Relaxed structures: amorphous Y70Al11Zr10Hf9 oxynitride with 12% N

A learned potential made each cell by melting and quenching, and DFT then relaxed it at 0 K.

A cell of the glass, with its volume free (Al4Hf4N7O52Y27Zr4), relaxed in r2SCAN+rVV10:
98
Lattice="11.0429 0 0 0 11.0429 0 0 0 11.0429" pbc="T T T"
Zr 9.546 1.121 0.077
Y 2.705 6.314 0.064
Y 6.492 7.522 0.13
Y 5.797 0.52 0.177
O 10.093 9.699 0.223
O 6.549 5.282 0.39
Y 1.975 2.732 0.543
Hf 10.026 7.582 0.458
O 3.61 10.246 0.491
Y 1.299 10.001 0.622
O 4.124 2.018 0.683
O 9.882 5.458 0.669
O 6.325 9.587 0.822
O 0.587 1.01 1.046
Y 8.194 3.979 1.122
O 4.521 7.211 1.217
O 3.238 4.56 1.341
O 8.275 7.735 1.493
N 8.909 1.535 1.976
N 6.229 3.22 2.13
O 0.504 3.823 2.111
O 0.108 6.997 2.186
Y 4.384 9.267 2.252
Y 5.124 5.353 2.398
O 2.049 9.007 2.376
O 5.469 0.31 2.53
Al 10.548 5.296 2.472
Y 7.873 10.084 2.453
Hf 4.539 2.152 2.748
Y 0.11 1.682 3.082
N 2.391 2.24 3.118
O 8.885 4.934 3.126
Al 1.375 7.651 3.232
Hf 2.126 4.349 3.416
O 2.731 6.483 3.606
Y 8.044 7.081 3.654
O 6.324 8.862 3.661
O 9.209 8.995 3.727
Y 7.754 2.321 3.888
O 4.188 4.042 3.893
O 6.088 6.149 4.069
O 0.289 5.36 4.151
O 7.611 0.24 4.372
O 3.935 9.726 4.432
O 4.889 1.589 4.742
O 9.966 2.518 4.856
O 0.89 8.181 4.867
Zr 5.772 10.795 4.922
O 0.712 0.481 5.041
Y 5.007 7.716 5.197
Y 2.741 2.034 5.412
O 1.957 4.011 5.412
O 7.49 3.65 5.598
Y 9.53 4.628 5.621
O 9.042 6.837 5.654
Y 9.932 8.916 5.678
Y 2.193 9.784 5.705
Y 5.439 4.458 5.756
Y 1.731 6.232 5.831
Al 10.669 1.467 6.105
O 5.777 9.374 6.342
O 3.604 5.535 6.762
N 6.052 6.366 6.765
O 3.07 8.057 6.862
O 3.13 0.374 7.016
O 4.126 3.003 7.005
O 6.336 0.881 7.095
O 0.922 2.217 7.115
O 9.472 0.845 7.202
O 0.457 9.693 7.365
O 8.597 8.978 7.454
O 8.961 4.527 7.843
N 0.819 5.923 7.841
Y 7.977 6.797 7.755
Hf 4.705 1.445 8.051
Y 2.392 4.16 8.09
Zr 4.612 6.805 8.156
Y 6.689 9.853 8.205
Y 8.052 2.193 8.289
Zr 1.562 0.78 8.45
Y 1.377 7.993 8.551
Y 9.761 10.13 8.878
N 6.286 7.812 9.046
O 2.847 2.051 9.289
O 4.877 10.731 9.255
O 5.947 2.385 9.409
Y 10.405 4.99 9.485
O 4.004 5.258 9.496
O 2.028 10.087 9.487
O 11.003 0.827 9.573
O 9.484 7.159 9.615
O 3.442 7.923 9.625
N 8.053 0.309 9.811
Al 3.679 9.639 9.912
O 1.4 4.356 10.194
O 9.125 2.988 10.321
Y 5.073 3.795 10.774
O 0.98 7.733 10.767

A cell of the glass, with its volume free (Al5Hf3N7O53Y28Zr4), relaxed in r2SCAN+rVV10:
100
Lattice="11.277 0 0 0 11.277 0 0 0 11.277" pbc="T T T"
O 1.766 1.795 0.146
O 6.788 0.73 0.575
O 0.392 7.831 0.635
O 5.635 9.228 0.698
O 5.597 6.267 0.818
O 2.974 6.623 0.835
O 4.972 2.754 1
O 9.23 10.304 1.116
Y 0.728 5.667 1.372
O 7.816 4.266 1.506
O 2.83 10.582 1.487
Y 9.288 8.178 1.744
Y 8.887 1.116 1.79
Y 4.585 0.646 1.893
Y 2.237 8.548 1.932
Al 4.275 6.234 1.966
O 11.077 3.826 2.054
Y 1.131 2.153 2.299
Al 5.81 8.836 2.417
Y 6.098 3.554 2.672
O 10.866 0.78 2.772
O 10.214 6.38 2.755
O 4.337 7.891 2.842
O 7.338 8.144 2.937
O 2.965 1.386 3.115
O 1.685 6.587 3.126
Y 9.267 4.39 3.207
N 4.538 5.056 3.282
O 5.432 10.315 3.351
O 8.33 2.291 3.483
O 10.011 9.071 3.651
O 5.574 1.7 3.898
O 1.601 9.18 4.019
O 7.23 4.529 4.407
Y 0.003 7.366 4.361
O 1.711 3.519 4.47
Y 0.033 10.808 4.493
Y 2.711 5.343 4.553
Y 5.904 6.174 4.68
Al 5.609 0.137 4.759
Y 3.69 9.202 4.936
Y 8.082 9.102 4.998
Y 3.175 1.892 5.103
O 5.809 8.291 5.342
Y 7.382 2.482 5.439
O 7.16 0.058 5.542
O 9.731 4.457 5.525
N 0.933 1.342 5.828
O 9.487 7.406 5.809
O 0.993 6.056 5.941
N 4.148 11.158 5.857
O 9.682 10.347 5.982
O 4.237 5.818 6.117
Y 0.408 3.621 6.338
O 5.189 2.6 6.536
Hf 8.874 5.771 6.822
O 3.348 8.228 6.885
O 6.877 5.746 6.95
O 1.078 9.898 6.96
O 8.512 2.042 7.266
O 7.568 8.916 7.33
Y 10.499 8.849 7.438
Y 5.52 7.773 7.467
Zr 0.666 0.593 7.635
O 2.378 4.134 7.604
Y 8.121 11.147 7.578
Y 4.918 4.405 7.74
Y 2.268 6.369 7.691
Y 4.601 0.866 7.93
O 9.857 4.75 8.286
Zr 2.72 9.552 8.309
O 9.209 7.234 8.426
O 0.166 2.463 8.456
O 10.191 10.987 8.486
N 2.464 0.356 8.708
O 4.183 6.295 8.839
N 0.774 7.784 8.844
O 4.94 9.697 8.771
Al 7.912 8.273 8.989
O 6.51 0.836 9.058
Y 9.245 2.802 9.088
O 4.328 2.85 9.297
Y 1.958 3.155 9.635
O 6.572 7.351 9.587
O 7.168 3.69 9.85
Y 10.64 6.224 9.766
N 8.119 9.863 9.816
N 2.778 9.099 10.356
O 0.911 4.857 10.514
Al 1.032 8.61 10.454
Zr 6.238 10.476 10.476
Zr 5.841 2.289 10.577
Y 4.488 7.538 10.615
Hf 9.803 10.824 10.555
O 0.463 10.305 10.705
O 4.438 0.469 10.806
O 9.488 1.459 10.883
Hf 2.44 11.23 10.902
Y 7.336 5.557 11.104
O 9.149 6.695 11.271

A cell of the glass, with its volume free (Al4Hf4N7O52Y27Zr4), relaxed in r2SCAN+rVV10:
98
Lattice="11.2027 0 0 0 11.2027 0 0 0 11.2027" pbc="T T T"
N 5.217 3.14 0.41
Y 7.375 10.067 0.352
Y 9.623 1.36 0.623
O 5.57 0.254 0.77
O 6.724 7.93 0.872
O 4.114 8.294 0.938
O 2.559 2.929 0.95
O 2.656 0.025 1.15
O 10.137 5.379 1.079
Y 2.299 7.025 1.232
O 10.961 2.871 1.299
O 4.024 5.504 1.303
O 0.079 8.198 1.264
O 11.1 11.146 1.404
Hf 6.648 2.051 1.499
Y 9.085 7.243 1.614
O 7.996 0.483 1.861
O 8.879 9.358 2.212
Y 4.229 10.072 2.213
Hf 4.024 3.635 2.258
Y 5.628 6.645 2.358
Y 1.27 1.685 2.457
O 7.949 3.236 2.605
Zr 10.91 9.657 2.713
Y 9.944 4.2 2.951
O 7.669 6.12 2.96
O 5.408 2.237 3.096
O 2.03 5.883 3.179
O 5.926 10.464 3.526
O 1.299 8.584 3.633
O 2.913 2.613 3.716
O 5.005 4.846 3.685
O 10.328 6.569 3.699
O 4.447 7.803 3.717
Hf 7.91 10.485 3.749
O 0.883 11.151 3.856
Al 0.835 6.876 3.992
N 11.167 2.7 4.097
Y 6.797 3.585 4.431
O 3.471 10.34 4.405
O 9.899 10.008 4.549
Al 1.818 9.933 4.725
Y 4.348 1.118 4.848
N 8.101 1.092 4.822
O 7.526 8.833 4.934
Y 3.693 6.095 5.009
Y 8.251 6.721 4.992
Y 10.407 0.97 5.154
Y 5.368 8.952 5.361
Y 1.54 3.326 5.526
O 8.39 4.548 5.523
O 1.494 6.728 5.622
O 5.924 6.67 5.981
O 5.702 2.47 6.138
O 3.385 4.42 6.348
O 1.154 9.716 6.309
O 5.647 10.924 6.414
O 9.819 7.034 6.486
Zr 7.281 0.953 6.617
N 2.814 1.588 6.555
O 0.179 4.58 6.724
Al 0.231 6.295 6.763
Y 10.262 9.155 6.776
O 11.051 1.619 7.183
O 8.778 10.706 7.197
O 4.11 8.661 7.308
Y 9.413 3.98 7.431
Hf 4.067 2.928 7.536
N 8.319 2.063 8.051
Y 6.068 6.168 8.091
Zr 1.669 1.186 8.242
O 0.544 7.284 8.152
Y 2.084 8.826 8.169
Y 4.824 10.481 8.421
O 5.121 4.316 8.632
Zr 9.734 0.588 8.669
O 7.719 4.884 8.699
O 11.146 10.165 8.68
O 5.214 1.448 8.815
N 2.637 2.803 9.191
N 2.744 10.917 9.263
Y 6.706 2.885 9.411
O 10.453 4.62 9.493
O 5.006 6.636 9.942
O 5.922 9.384 9.933
O 0.047 1.394 10.015
Y 0.011 6.875 10.212
O 8.777 11.133 10.324
Y 3.858 4.741 10.437
O 1.726 8.332 10.378
O 9.048 7.123 10.595
Y 0.821 3.531 10.677
Y 8.744 4.946 10.695
Y 1.105 10.338 10.842
Y 3.799 1.345 10.889
O 1.764 5.557 10.859
Al 5.355 8.038 10.892
O 8.01 2.762 11.152

A cell of the glass, with its volume free (Al4Hf3N7O50Y27Zr4), relaxed in r2SCAN+rVV10:
95
Lattice="10.931 0 0 0 10.931 0 0 0 10.931" pbc="T T T"
O 0.227 3.838 0.073
Y 7.734 9.044 0.079
Hf 0.818 10.698 0.115
O 2.995 3.658 0.164
O 8.151 3.547 0.44
Y 1.983 5.515 0.445
O 2.611 0.534 0.776
O 8.083 0.34 0.904
O 10.762 1.208 1.271
Y 0.156 7.988 1.26
Y 6.509 5.874 1.386
O 6.146 8.032 1.435
Y 6.846 2.011 1.538
Y 1.563 2.626 1.506
N 2.634 7.626 1.618
O 8.998 8.581 2.03
O 0.671 9.887 2.102
N 5.099 0.087 2.273
O 10.836 6.153 2.388
O 5.057 3.063 2.646
O 2.493 4.564 2.697
Y 9.417 10.803 2.69
Y 2.761 10.072 2.755
O 4.811 5.931 3.048
Zr 6.078 9.243 3.023
O 2.645 1.542 3.188
Al 4.396 1.507 3.226
O 7.724 5.176 3.161
Al 3.383 7.094 3.217
O 8.114 1.763 3.384
O 0.232 3.279 3.366
Al 4.115 4.347 3.413
Y 8.991 6.964 3.54
O 4.295 8.597 3.743
Hf 0.984 5.232 4.002
O 7.56 10.151 4.02
Y 9.045 3.58 4.117
O 6.897 7.602 4.297
O 10.587 0.206 4.628
N 2.232 6.827 4.686
Y 1.234 1.866 4.804
O 4.776 1.384 4.905
O 10.058 5.443 4.908
O 2.364 10.119 4.867
Y 6.872 1.058 5.155
O 4.367 4.325 5.187
Y 6.306 5.599 5.215
O 9.691 8.119 5.236
O 7.436 3.683 5.602
O 1.512 4.101 5.654
Y 0.652 9.103 5.679
Y 3.959 8.864 5.946
Y 7.681 8.772 6.002
Al 9.89 0.71 6.162
O 9.973 2.447 6.22
O 5.783 9.917 6.362
O 8.379 10.869 6.517
Y 3.048 5.65 6.563
Y 4.17 2.347 6.779
O 7.723 6.587 6.831
O 4.906 6.908 6.771
N 2.006 1.672 6.859
Y 9.9 6.264 6.912
O 6.275 1.791 7.211
O 0.021 10.681 7.204
O 2.236 8.961 7.394
Y 7.933 3.143 7.644
O 1.088 5.994 7.639
Y 0.969 3.487 7.77
O 10.468 8.2 7.839
O 3.241 3.965 8.033
Zr 2.07 0.187 8.144
Y 6.299 10.859 8.314
O 9.68 4.444 8.416
O 6.41 4.503 8.448
O 7.746 9.025 8.56
Zr 9.53 10.022 8.581
N 3.98 0.715 8.667
Y 6.477 6.609 8.653
O 8.558 1.023 8.899
Hf 1.292 7.689 8.874
O 0.703 1.116 9.506
O 2.857 6.659 9.602
Y 4.643 3.859 9.762
O 2.015 9.302 10.07
N 5.512 9.692 10.226
O 0.257 6.713 10.395
Y 9.528 5.182 10.496
N 10.086 9.593 10.454
Y 9.522 1.945 10.634
O 5.615 2.028 10.641
O 5.167 5.9 10.606
O 7.868 6.699 10.591
Zr 4.419 0.42 10.709
Y 4.102 7.969 10.868

A cell of the glass, with its volume free (Al5Hf3N7O53Y28Zr4), relaxed in r2SCAN+rVV10:
100
Lattice="11.2044 0 0 0 11.2044 0 0 0 11.2044" pbc="T T T"
Y 8.919 1.482 0.545
O 2.668 0.818 0.649
O 8.76 7.822 0.647
O 10.981 10.229 0.698
Y 6.402 7.819 0.848
O 4.567 9.49 0.75
Y 8.981 5.053 0.861
Hf 4.658 0.282 0.972
O 10.455 3.427 1.193
Y 3.478 4.853 1.223
O 7.053 5.849 1.485
Zr 2.993 7.955 1.717
O 6.555 0.757 1.856
O 1.806 6.333 2.11
O 4.599 6.894 2.163
Al 2.424 1.559 2.278
O 9.677 0.928 2.468
N 2.265 3.347 2.472
Hf 10.894 10.539 2.605
O 4.944 4.269 2.788
N 4.082 0.928 2.903
Y 0.353 4.419 2.871
Al 6.527 5.033 2.921
Y 8.999 7.895 2.869
O 6.818 8.5 2.866
O 9.745 5.883 2.994
O 1.314 0.354 3.107
O 11.081 8.581 3.079
O 7.678 3.669 3.227
Y 5.782 2.337 3.373
Y 6.856 10.556 3.534
N 2.887 8.659 3.594
O 9.028 10.018 3.846
Y 5.096 7.659 4.245
Y 9.112 1.91 4.276
Y 1.238 7.377 4.33
Y 3.072 10.724 4.341
O 6.669 5.949 4.414
O 10.324 3.609 4.608
Y 3.173 3.961 4.656
O 7.06 1.185 4.774
O 1.284 5.157 4.771
O 5.186 9.837 4.787
Y 8.832 5.256 5.034
O 5.212 3.397 5.376
O 3.673 6.254 5.65
O 2.319 2.291 5.867
O 8.976 7.544 6.004
Y 9.651 9.853 5.974
N 9.852 0.94 6.147
N 0.29 8.602 6.158
Y 0.497 3.622 6.396
O 6.014 7.621 6.426
Y 5.709 5.339 6.519
O 2.835 10.432 6.487
Y 6.492 2.114 6.689
O 7.668 4.207 6.684
O 10.286 5.397 6.772
Y 4.837 9.468 6.947
Al 10.576 7.142 7.079
Al 2.839 6.357 7.309
O 5.398 0.326 7.394
O 2.245 4.622 7.424
Y 3.148 1.141 7.633
Zr 1.443 9.33 7.686
O 1.131 6.915 7.882
Y 7.592 7.847 7.91
O 3.257 8.135 7.943
O 0.61 0.063 8.084
Zr 9.912 1.125 8.109
O 4.796 2.91 8.126
O 8.698 10.009 8.085
O 10.524 3.101 8.3
O 4.268 5.765 8.303
O 7.828 1.735 8.499
Y 9.018 4.778 8.529
O 9.644 7.244 8.667
O 6.929 5.79 8.906
N 5.917 8.976 9.05
Hf 3.243 3.964 9.1
O 3.076 10.496 9.23
Y 6.841 10.98 9.174
O 2.136 2.283 9.318
O 0.403 9.083 9.479
Al 5.339 5.797 9.716
Y 6.236 2.9 9.935
Zr 4.004 8.781 9.87
Y 0.726 6.817 10.013
O 10.6 1.276 10.307
O 10.347 5.249 10.313
Y 1.22 11.161 10.343
Y 0.304 3.33 10.425
Y 9.582 9.244 10.358
O 5.497 0.996 10.519
O 1.952 4.917 10.455
N 4.721 4.295 10.586
O 8.134 3.425 10.833
O 4.82 7.058 10.754
O 8.216 10.809 10.853
O 2.308 8.111 10.971

A cell of the glass, with its volume free (Al4Hf4N8O52Y28Zr4), relaxed in r2SCAN+rVV10:
100
Lattice="11.137 0 0 0 11.137 0 0 0 11.137" pbc="T T T"
Y 3.107 3.7 0.242
O 10.529 2.268 0.269
Hf 3.333 10.895 0.29
N 3.558 8.744 0.394
N 0.977 4.527 0.555
Al 5.886 5.617 0.67
N 9.245 10.533 0.707
O 5.373 10.821 0.856
N 6.57 7.35 1.018
Y 5.943 1.885 1.209
O 4.224 5.514 1.297
Y 0.416 10.026 1.298
Y 8.767 8.416 1.417
Zr 9.228 1.227 1.52
O 0.97 7.72 1.529
O 6.508 4.291 1.707
O 2.336 10.81 2.013
N 4.003 2.711 2.149
Y 3.083 7.431 2.188
Y 0.154 3.528 2.447
O 9.553 6.474 2.363
O 10.97 0.771 2.518
O 7.465 0.969 2.731
Al 6.248 7.588 2.848
O 9.129 3.081 2.941
O 10.345 9.069 2.944
Hf 4.845 4.316 3.154
Y 8.129 5.017 3.167
O 4.798 8.459 3.315
Y 2.642 1.252 3.44
O 7.537 8.678 3.372
Zr 0.044 7.218 3.473
O 0.819 5.329 3.554
O 3.576 5.797 3.842
O 6.213 6.104 3.796
Y 6.069 10.384 4
Al 7.993 1.986 4.133
O 1.325 2.881 4.177
O 6.702 3.352 4.335
O 1.923 7.853 4.331
O 4.185 0.274 4.538
Y 10.478 10.617 4.455
O 3.883 3.445 4.833
O 9.527 1.347 4.899
Hf 2.201 4.639 4.929
O 1.195 0.299 5.095
O 7.017 0.873 5.284
O 8.538 5.618 5.274
Y 4.417 7.457 5.386
O 10.543 7.493 5.393
Y 8.205 7.97 5.658
Y 5.202 1.958 5.785
O 6.199 9.113 5.829
Y 0.262 2.238 6.151
O 9.269 9.884 6.223
Y 6.719 4.735 6.259
N 0.785 4.371 6.411
Y 1.325 7.52 6.485
Y 2.59 10.719 6.543
O 2.907 5.888 6.65
O 5.693 6.472 6.792
Y 8.559 0.812 6.952
O 9.42 2.842 7.014
Y 9.798 5.113 7.016
O 3.523 8.727 6.985
O 4.47 0.46 7.162
N 5.516 3.332 7.564
O 1.766 1.315 7.716
O 8.624 7.506 7.722
O 1.064 9.294 7.703
Y 5.629 9.824 7.915
O 7.919 4.874 8.129
O 0.107 6.41 8.246
Zr 1.543 4.848 8.278
Y 10.115 9.016 8.318
O 6.971 0.765 8.5
Y 4.556 5.792 8.541
N 9.759 0.053 8.829
Y 3.961 1.856 8.803
O 0.294 3.399 9.058
O 3.195 4.016 9.109
Y 6.965 3.173 9.249
O 4.992 7.933 9.274
Y 2.77 8.683 9.33
O 2.355 6.535 9.466
O 4.146 10.549 9.512
Y 0.576 1.093 9.575
Y 8.095 6.53 9.593
O 7.113 9.384 9.768
O 6.166 5.313 10.114
Zr 8.168 11.104 10.059
O 5.176 2.611 10.489
O 9.595 5.121 10.474
O 9.737 7.945 10.485
O 1.417 10.271 10.478
Al 10.758 3.818 10.631
O 2.565 1.576 10.663
Y 0.322 6.551 10.86
Hf 5.503 8.846 11.038
O 7.836 1.777 11.071
